Relaxed surfaces of MnCo2Al4 (I4/mmm)

Miller indices refer to the conventional cell with roughly a = 3.0 Å, c = 20.2 Å. A slab's termination, or an adsorbate's site, needn't be the most stable one. Unless it was free, the lattice is the bulk crystal's, which may come from another functional.

A (110) slab (20 Al, 10 Co and 5 Mn atoms, net moment 7.5 μB), relaxed in r2SCAN:
35
Lattice="4.1311 0 0 -2.0655 10.3649 0 0 0 22.5421" pbc="T T F"
Al 2.066 4.348 6.994
Al 0 6.017 6.994
Al 2.066 1.665 7.148
Al 0 8.699 7.148
Mn 0 0 7.167
Co 0 3.022 7.151
Co 2.066 7.343 7.151
Mn 2.066 0 9.243
Al 0 1.672 9.224
Co 2.066 3.099 9.209
Al 0 4.34 9.16
Al 2.066 6.025 9.16
Co 0 7.266 9.209
Al 2.066 8.693 9.224
Mn 0 0 11.271
Al 2.066 1.667 11.271
Co 0 3.098 11.271
Al 2.066 4.339 11.271
Al 0 6.026 11.271
Co 2.066 7.267 11.271
Al 0 8.698 11.271
Mn 2.066 0 13.3
Al 0 1.672 13.318
Co 2.066 3.099 13.333
Co 0 7.266 13.333
Al 2.066 8.693 13.318
Al 0 4.34 13.382
Al 2.066 6.025 13.382
Mn 0 0 15.375
Al 2.066 1.665 15.394
Co 0 3.022 15.391
Co 2.066 7.343 15.391
Al 0 8.699 15.394
Al 2.066 4.348 15.548
Al 0 6.017 15.548

A (107) slab (20 Al, 10 Co and 5 Mn atoms, net moment 8.4 μB), relaxed in r2SCAN:
35
Lattice="2.9211 0 0 -1.4606 14.5588 0 0 0 22.7983" pbc="T T F"
Al 0 10.421 6.876
Al 0 2.091 7.064
Mn 1.461 4.324 7.242
Al 1.461 12.791 7.194
Co 1.461 0.179 7.316
Al 0 6.564 7.305
Co 1.461 8.59 7.408
Al 0 0.045 9.227
Al 0 8.408 9.244
Al 1.461 10.665 9.249
Co 0 12.598 9.227
Mn 1.461 2.249 9.402
Co 1.461 6.489 9.418
Al 0 4.455 9.488
Al 1.461 12.55 11.219
Al 0 6.35 11.332
Co 0 10.53 11.255
Mn 1.461 0.199 11.399
Co 1.461 4.428 11.544
Al 1.461 8.608 11.466
Al 0 2.407 11.58
Al 1.461 10.503 13.31
Co 0 8.469 13.38
Mn 0 12.709 13.397
Al 0 4.292 13.549
Al 0 0.354 13.572
Co 1.461 2.359 13.571
Al 1.461 6.549 13.554
Co 0 6.367 15.391
Co 1.461 0.22 15.482
Al 1.461 8.393 15.493
Al 0 2.166 15.604
Mn 0 10.634 15.556
Al 1.461 12.866 15.734
Al 1.461 4.536 15.922

A (001) slab (4 Al, 2 Co and 1 Mn atoms, net moment 1.8 μB), relaxed in r2SCAN:
7
Lattice="2.9211 0 0 0 2.9211 0 0 0 22.8965" pbc="T T F"
Al 0 0 7.064
Co 1.461 1.461 8.281
Al 0 0 9.754
Mn 1.461 1.461 11.448
Al 0 0 13.143
Co 1.461 1.461 14.616
Al 0 0 15.832

A (105) slab (40 Al, 20 Co and 10 Mn atoms, net moment 16.1 μB), relaxed in r2SCAN:
70
Lattice="2.9211 0 0 0 25.3583 0 0 0 26.2196" pbc="T T F"
Mn 0 0.143 7.196
Al 1.461 23.28 7.456
Al 0 10.509 7.602
Co 1.461 8.645 7.89
Co 0 21.386 7.94
Al 1.461 4.233 8.105
Al 0 6.687 8.079
Al 1.461 19.424 8.102
Al 0 16.998 8.156
Co 0 2.479 8.908
Co 1.461 15.265 8.98
Al 0 13.24 9.19
Al 1.461 0.499 9.379
Mn 1.461 11.049 9.657
Mn 0 23.69 9.719
Al 0 8.833 9.829
Al 1.461 21.507 9.86
Co 1.461 6.851 10.116
Co 0 19.529 10.145
Al 0 4.948 10.403
Al 1.461 17.615 10.451
Al 1.461 2.731 10.766
Al 0 15.384 10.827
Co 1.461 13.484 11.281
Co 0 0.848 11.361
Al 0 11.498 11.757
Al 1.461 24.196 11.811
Mn 1.461 9.313 11.971
Mn 0 22.002 12.002
Al 0 7.101 12.09
Al 1.461 19.784 12.121
Co 1.461 5.092 12.396
Co 0 17.786 12.449
Al 0 3.234 12.933
Al 1.461 15.939 13.005
Al 0 13.686 13.214
Al 1.461 1.033 13.287
Co 1.461 11.839 13.77
Co 0 24.533 13.824
Al 0 9.841 14.098
Al 1.461 22.524 14.13
Mn 1.461 7.623 14.218
Mn 0 20.312 14.249
Al 0 5.429 14.408
Al 1.461 18.127 14.463
Co 1.461 3.419 14.859
Co 0 16.142 14.939
Al 1.461 14.241 15.393
Al 0 1.536 15.454
Al 0 12.01 15.768
Al 1.461 24.678 15.816
Co 1.461 10.097 16.075
Co 0 22.774 16.103
Al 0 8.118 16.36
Al 1.461 20.792 16.391
Mn 1.461 5.935 16.5
Mn 0 18.576 16.563
Al 0 3.768 16.84
Al 1.461 16.385 17.029
Co 0 14.36 17.24
Co 1.461 1.788 17.311
Al 0 0.034 18.114
Al 0 10.201 18.117
Al 1.461 12.627 18.064
Al 1.461 22.938 18.141
Co 1.461 8.239 18.279
Co 0 20.98 18.33
Al 1.461 19.116 18.617
Al 0 6.345 18.764
Mn 1.461 4.124 19.023

A (1 0 15) slab (36 Al, 18 Co and 9 Mn atoms, net moment 14.2 μB), relaxed in r2SCAN with the first 31 atoms held:
63
Lattice="2.9211 0 0 -1.4606 24.2364 0 0 0 28.315" pbc="T T F"
Co 0 20.765 11.404
Mn 1.461 3.112 11.659
Co 1.461 9.696 11.914
Al 1.461 16.265 12.137
Al 1.461 22.694 12.066
Al 0 11.556 12.43
Al 0 5.127 12.501
Co 0 18.125 12.654
Mn 1.461 0.472 12.908
Co 1.461 7.055 13.163
Al 1.461 20.053 13.315
Al 1.461 13.624 13.386
Al 0 8.916 13.68
Al 0 2.486 13.751
Co 0 15.484 13.903
Mn 0 22.068 14.157
Co 1.461 4.415 14.412
Al 1.461 10.984 14.635
Al 1.461 17.413 14.564
Al 0 6.275 14.929
Al 1.461 24.082 15
Co 0 12.844 15.152
Mn 0 19.427 15.407
Co 1.461 1.774 15.661
Al 1.461 14.772 15.814
Al 1.461 8.343 15.885
Al 0 3.635 16.178
Al 1.461 21.442 16.249
Co 0 10.203 16.401
Mn 0 16.787 16.656
Co 0 23.37 16.911
Al 0 2.648 7.168
Co 1.461 4.398 7.848
Al 0 6.304 8.137
Al 1.461 24.157 8.384
Co 1.461 1.739 8.915
Mn 1.461 8.372 9.072
Al 0 3.668 9.607
Al 1.461 21.534 9.641
Al 0 10.452 9.959
Co 0 23.383 10.151
Mn 1.461 5.721 10.408
Al 0 1.077 10.816
Co 1.461 12.308 10.753
Al 1.461 18.905 10.915
Al 0 14.193 11.031
Al 0 7.786 11.248
Al 1.461 12.113 17.067
Al 1.461 5.706 17.284
Al 0 0.994 17.4
Al 1.461 18.822 17.499
Co 0 7.591 17.562
Mn 0 14.178 17.907
Co 0 20.753 18.164
Al 1.461 9.447 18.356
Al 1.461 16.231 18.708
Al 1.461 22.602 18.674
Mn 0 11.527 19.243
Co 0 18.16 19.4
Al 1.461 19.978 19.931
Al 1.461 13.596 20.178
Co 0 15.501 20.467
Al 1.461 17.251 21.147

A (1 0 11) slab (28 Al, 14 Co and 7 Mn atoms, net moment 11.8 μB), relaxed in r2SCAN with the first 19 atoms held:
49
Lattice="2.9211 0 0 -1.4606 19.1194 0 0 0 26.2712" pbc="T T F"
Al 0 2.284 10.98
Al 0 12.864 11.213
Mn 1.461 4.392 11.552
Al 1.461 15.039 11.891
Al 0 6.499 12.124
Co 0 16.951 12.16
Co 1.461 8.497 12.528
Al 1.461 18.949 12.564
Al 0 10.409 12.797
Mn 1.461 1.937 13.136
Al 1.461 12.584 13.474
Al 0 4.044 13.708
Co 0 14.496 13.743
Co 1.461 6.043 14.111
Al 1.461 16.495 14.147
Al 0 7.955 14.381
Mn 0 18.602 14.719
Al 1.461 10.13 15.058
Al 0 1.59 15.291
Al 0 3.362 7.164
Co 1.461 5.186 7.61
Al 0 7.108 7.641
Mn 1.461 9.27 8.31
Al 0 0.825 8.75
Al 0 11.435 8.92
Co 1.461 2.697 9.012
Co 1.461 13.377 9.448
Al 0 4.692 9.451
Al 0 15.28 9.469
Mn 1.461 6.828 9.972
Al 1.461 17.485 10.22
Al 0 8.979 10.539
Co 1.461 0.305 10.601
Co 1.461 10.957 10.974
Co 0 12.037 15.297
Co 1.461 3.569 15.671
Al 1.461 14.014 15.732
Al 0 5.508 16.052
Mn 0 16.165 16.3
Al 1.461 7.713 16.802
Co 0 9.616 16.823
Al 1.461 18.301 16.821
Co 1.461 1.177 17.259
Al 1.461 11.558 17.351
Al 0 3.049 17.521
Mn 0 13.723 17.961
Al 1.461 15.885 18.63
Co 0 17.807 18.661
Al 0 0.512 19.107

A (1 0 13) slab (32 Al, 16 Co and 8 Mn atoms, net moment 12.9 μB), relaxed in r2SCAN with the first 26 atoms held:
56
Lattice="2.9211 0 0 -1.4606 21.632 0 0 0 27.4416" pbc="T T F"
Al 1.461 16.842 11.339
Co 1.461 10.272 11.495
Mn 1.461 3.684 11.621
Co 0 18.729 11.747
Al 0 12.158 11.904
Al 0 5.744 12.346
Al 1.461 20.693 12.296
Al 1.461 14.278 12.739
Co 1.461 7.708 12.895
Mn 1.461 1.12 13.021
Co 0 16.165 13.147
Al 0 9.595 13.303
Al 0 3.18 13.746
Al 1.461 18.129 13.696
Al 1.461 11.714 14.138
Co 1.461 5.144 14.295
Mn 0 20.188 14.421
Co 0 13.601 14.546
Al 0 7.031 14.703
Al 0 0.616 15.145
Al 1.461 15.565 15.096
Al 1.461 9.15 15.538
Co 1.461 2.58 15.694
Mn 0 17.624 15.82
Co 0 11.037 15.946
Al 0 4.467 16.103
Al 0 2.959 7.166
Co 1.461 4.747 7.742
Al 0 6.666 7.923
Al 0 0.309 8.539
Mn 1.461 8.785 8.735
Co 1.461 2.156 8.965
Al 0 4.122 9.541
Al 0 10.912 9.5
Al 1.461 19.394 9.96
Mn 1.461 6.217 10.222
Co 1.461 12.812 10.185
Co 0 21.273 10.346
Al 0 14.709 10.355
Al 0 1.603 10.9
Al 0 8.327 10.942
Al 1.461 12.982 16.5
Al 1.461 19.705 16.541
Co 1.461 0.036 17.095
Al 1.461 6.599 17.086
Mn 0 15.092 17.219
Co 0 8.496 17.257
Al 0 1.915 17.482
Al 1.461 10.396 17.942
Al 1.461 17.186 17.9
Co 0 19.152 18.477
Mn 0 12.524 18.706
Al 1.461 21 18.903
Al 1.461 14.643 19.518
Co 0 16.562 19.7
Al 1.461 18.349 20.275

A (1 0 17) slab (40 Al, 20 Co and 10 Mn atoms, net moment 15 μB), relaxed in r2SCAN with the first 40 atoms held:
70
Lattice="2.9211 0 0 -1.4606 26.906 0 0 0 28.9832" pbc="T T F"
Al 0 7.314 11.488
Al 1.461 18.456 11.641
Mn 1.461 2.645 11.678
Al 0 13.739 11.716
Al 1.461 24.882 11.869
Co 1.461 9.21 12.239
Co 0 20.291 12.244
Al 0 4.618 12.613
Al 0 11.044 12.841
Al 1.461 15.761 12.766
Mn 0 26.855 12.804
Al 1.461 22.187 12.994
Co 1.461 6.514 13.364
Co 0 17.595 13.369
Al 0 1.922 13.739
Al 1.461 13.065 13.892
Mn 0 24.16 13.929
Al 0 8.348 13.966
Al 1.461 19.491 14.119
Co 1.461 3.818 14.489
Co 0 14.899 14.494
Al 1.461 26.133 14.864
Al 1.461 10.369 15.017
Al 0 5.652 15.092
Mn 0 21.464 15.054
Al 1.461 16.795 15.245
Co 1.461 1.123 15.614
Co 0 12.204 15.619
Al 1.461 23.437 15.989
Al 1.461 7.674 16.142
Al 0 2.957 16.217
Mn 0 18.768 16.18
Al 1.461 14.1 16.37
Co 0 9.508 16.745
Co 0 25.333 16.74
Al 1.461 20.741 17.115
Al 0 0.261 17.342
Al 1.461 4.978 17.268
Mn 0 16.073 17.305
Al 1.461 11.404 17.495
Al 0 2.39 7.168
Co 1.461 4.106 7.93
Al 0 5.996 8.315
Al 1.461 26.514 8.257
Co 1.461 1.399 8.873
Mn 1.461 8.02 9.347
Al 1.461 23.835 9.39
Al 0 3.293 9.653
Co 0 25.656 9.986
Al 0 10.064 10.322
Al 1.461 21.146 10.523
Mn 1.461 5.301 10.55
Al 0 0.649 10.741
Co 0 22.972 11.105
Co 1.461 11.892 11.212
Co 0 6.825 17.771
Co 0 22.652 17.878
Al 1.461 18.068 18.243
Mn 0 13.416 18.433
Al 1.461 24.477 18.46
Al 1.461 8.654 18.661
Co 0 19.968 18.997
Al 1.461 15.425 19.33
Mn 0 10.698 19.637
Al 1.461 21.789 19.594
Co 0 17.319 20.111
Al 1.461 12.721 20.669
Al 1.461 19.11 20.726
Co 0 14.612 21.053
Al 1.461 16.328 21.815

A (1 0 19) slab (40 Al, 20 Co and 10 Mn atoms, net moment 14.9 μB), relaxed in r2SCAN with the first 40 atoms held:
70
Lattice="2.9211 0 0 -1.4606 29.623 0 0 0 28.4843" pbc="T T F"
Co 1.461 11.533 11.474
Mn 1.461 2.258 11.687
Al 0 6.931 11.674
Al 1.461 27.209 11.7
Co 0 22.606 11.9
Al 0 13.343 12.146
Al 1.461 18.06 12.25
Co 1.461 8.797 12.496
Al 0 4.194 12.696
Al 1.461 24.472 12.722
Mn 0 29.145 12.709
Co 0 19.87 12.922
Al 0 10.607 13.168
Al 1.461 15.323 13.272
Co 1.461 6.061 13.518
Al 0 1.458 13.718
Al 1.461 21.736 13.744
Mn 0 26.408 13.731
Co 0 17.133 13.944
Al 0 7.87 14.19
Al 1.461 12.587 14.295
Co 1.461 3.324 14.54
Al 1.461 28.345 14.74
Al 1.461 18.999 14.766
Mn 0 23.672 14.753
Co 0 14.397 14.966
Al 0 5.134 15.212
Al 1.461 9.85 15.317
Co 1.461 0.588 15.562
Al 1.461 16.263 15.788
Mn 0 20.936 15.775
Al 1.461 25.608 15.763
Co 0 11.66 15.988
Al 0 2.398 16.234
Al 1.461 7.114 16.339
Co 0 27.474 16.584
Al 1.461 13.526 16.81
Mn 0 18.199 16.797
Al 1.461 22.872 16.785
Co 0 8.924 17.01
Al 0 2.17 7.165
Co 1.461 3.853 7.992
Al 1.461 28.973 8.152
Al 0 5.729 8.435
Co 1.461 1.114 8.828
Al 1.461 26.247 9.187
Mn 1.461 7.697 9.546
Al 0 2.975 9.682
Co 0 28.045 9.839
Al 1.461 23.522 10.207
Al 0 9.708 10.602
Al 0 0.295 10.67
Mn 1.461 4.951 10.654
Co 0 25.326 10.87
Al 1.461 20.8 11.239
Al 1.461 29.281 17.245
Co 0 24.755 17.614
Mn 0 15.506 17.83
Al 1.461 20.163 17.814
Al 1.461 10.75 17.883
Al 1.461 26.558 18.277
Co 0 22.036 18.645
Al 1.461 17.482 18.802
Mn 0 12.76 18.939
Al 1.461 23.834 19.297
Co 0 19.344 19.656
Al 1.461 14.728 20.05
Al 1.461 21.108 20.332
Co 0 16.604 20.492
Al 1.461 18.288 21.32

A (114) slab (24 Al, 12 Co and 6 Mn atoms, net moment 8.8 μB), relaxed in r2SCAN:
42
Lattice="4.1311 0 0 2.0655 11.1578 0 0 0 27.064" pbc="T T F"
Al 4.131 5.887 7.263
Co 2.066 7.029 7.766
Al 4.131 8.316 8.209
Mn 2.066 9.678 8.871
Al 2.066 4.979 8.952
Al 4.131 11.104 9.407
Co 4.131 6.201 9.619
Co 4.131 1.199 9.896
Al 2.066 2.441 10.148
Al 2.066 7.398 10.149
Al 4.131 4.047 10.692
Mn 4.131 8.883 10.807
Co 2.066 5.233 11.375
Al 2.066 10.406 11.387
Co 2.066 0.593 11.867
Al 4.131 6.527 11.985
Al 4.131 1.767 12.226
Mn 2.066 8.113 12.64
Al 2.066 3.273 12.793
Co 4.131 4.39 13.237
Al 4.131 9.68 13.261
Al 2.066 5.753 13.803
Co 2.066 11.043 13.827
Al 2.066 1.002 14.271
Mn 4.131 7.32 14.424
Al 4.131 2.508 14.838
Al 2.066 8.906 15.079
Co 2.066 3.682 15.197
Al 4.131 5.027 15.677
Co 4.131 10.2 15.689
Mn 2.066 6.549 16.257
Al 4.131 0.228 16.372
Al 2.066 1.835 16.916
Al 4.131 8.035 16.915
Co 4.131 3.076 17.167
Co 2.066 9.232 17.445
Al 2.066 4.329 17.657
Al 4.131 10.454 18.112
Mn 4.131 5.755 18.193
Al 2.066 7.117 18.855
Co 4.131 8.404 19.298
Al 2.066 9.546 19.801

A (112) slab (24 Al, 12 Co and 6 Mn atoms, net moment 8.9 μB), relaxed in r2SCAN:
42
Lattice="4.1311 0 0 0 10.5687 0 0 0 26.0925" pbc="T T F"
Al 0 6.163 7.073
Co 2.066 7.442 7.454
Al 0 8.712 7.701
Mn 2.066 10.213 8.081
Al 0 1.176 8.342
Co 2.066 2.501 8.591
Al 0 3.786 8.676
Al 2.066 5.504 8.873
Co 0 6.815 9.434
Al 2.066 8.143 9.738
Mn 0 9.777 10.124
Al 2.066 0.833 10.402
Co 0 2.228 10.643
Al 2.066 3.475 10.777
Al 0 5.094 11.109
Co 2.066 6.284 11.37
Al 0 7.708 11.729
Mn 2.066 9.363 12.065
Al 0 0.445 12.412
Co 2.066 1.861 12.661
Al 0 3.062 12.903
Al 2.066 4.681 13.189
Co 0 5.882 13.431
Al 2.066 7.298 13.681
Mn 0 8.949 14.027
Al 2.066 0.035 14.363
Co 0 1.459 14.722
Al 2.066 2.649 14.983
Al 0 4.268 15.315
Co 2.066 5.514 15.45
Al 0 6.91 15.691
Mn 2.066 8.535 15.968
Al 0 10.169 16.354
Co 2.066 0.928 16.659
Al 0 2.239 17.219
Al 2.066 3.957 17.417
Co 0 5.242 17.501
Al 2.066 6.567 17.75
Mn 0 8.098 18.012
Al 2.066 9.6 18.391
Co 0 0.301 18.638
Al 2.066 1.58 19.019

A (105) slab (20 Al, 10 Co and 5 Mn atoms, net moment 8.2 μB), relaxed in r2SCAN with the first 13 atoms held:
35
Lattice="2.9211 0 0 -1.4606 12.6792 0 0 0 25.9604" pbc="T T F"
Al 1.461 2.681 10.815
Co 0 0.807 11.282
Al 0 11.482 11.657
Mn 1.461 9.314 11.916
Al 0 7.146 12.175
Co 1.461 5.142 12.55
Al 0 3.269 13.016
Al 1.461 0.998 13.203
Co 1.461 11.804 13.67
Al 0 9.8 14.045
Mn 1.461 7.632 14.304
Al 0 5.464 14.563
Co 1.461 3.459 14.937
Mn -1.461 12.677 7.138
Al 0 10.452 7.313
Co 1.461 8.612 7.906
Al 0 6.671 8.136
Al 1.461 4.287 8.226
Co 0 2.519 8.956
Al 1.461 0.53 9.285
Mn 1.461 10.996 9.571
Al 0 8.8 9.814
Co 1.461 6.834 10.184
Al 0 4.942 10.543
Al 0 1.57 15.384
Al 0 11.995 15.685
Co 1.461 10.088 16.029
Al 0 8.117 16.403
Mn 1.461 5.904 16.639
Al 0 3.714 17.034
Co 1.461 1.701 17.219
Al 1.461 12.648 18
Al 0 10.268 18.071
Co 1.461 8.328 18.33
Al 0 6.476 18.675
